Relaxed crystal structures

AsPO5 (P41212), relaxed in r2SCAN:
{"group": "P4_12_12", "cell": {"a": 8.299, "c": 4.439}, "sites": [["As", "4a", 0.2171, 0.2171, 0], ["P", "4a", 0.5955, 0.5955, 0], ["O", "4a", 0.9506, 0.9506, 0], ["O", "8b", 0.0182, 0.2392, 0.0791], ["O", "8b", 0.1492, 0.7394, 0.9732]]}

BiO(PO4) (P212121), relaxed in r2SCAN:
{"group": "P2_12_12_1", "cell": {"a": 4.983, "b": 8.784, "c": 9.37}, "sites": [["Bi", "4a", 0.1117, 0.15, 0.3928], ["P", "4a", 0.1012, 0.5257, 0.7907], ["O", "4a", 0.0622, 0.5003, 0.9522], ["O", "4a", 0.0683, 0.8397, 0.0285], ["O", "4a", 0.2155, 0.6064, 0.2429], ["O", "4a", 0.1748, 0.0205, 0.7867], ["O", "4a", 0.2161, 0.6827, 0.7513]]}

BiSbO5 (P212121), relaxed in r2SCAN:
{"group": "P2_12_12_1", "cell": {"a": 5.029, "b": 8.006, "c": 10.622}, "sites": [["Sb", "4a", 0.1283, 0.1167, 0.4326], ["Bi", "4a", 0.0647, 0.5247, 0.7587], ["O", "4a", 0.0553, 0.4728, 0.9437], ["O", "4a", 0.1335, 0.7967, 0.0637], ["O", "4a", 0.0576, 0.5227, 0.2159], ["O", "4a", 0.1299, 0.0792, 0.9014], ["O", "4a", 0.1329, 0.7832, 0.7944]]}

SbO(PO4) (P212121), relaxed in r2SCAN:
{"group": "P2_12_12_1", "cell": {"a": 4.83, "b": 8.58, "c": 8.981}, "sites": [["Sb", "4a", 0.1194, 0.148, 0.3975], ["P", "4a", 0.1085, 0.5336, 0.7856], ["O", "4a", 0.0513, 0.5044, 0.9525], ["O", "4a", 0.0841, 0.8261, 0.037], ["O", "4a", 0.1788, 0.5914, 0.2431], ["O", "4a", 0.1605, 0.0199, 0.8058], ["O", "4a", 0.2113, 0.7004, 0.7528]]}
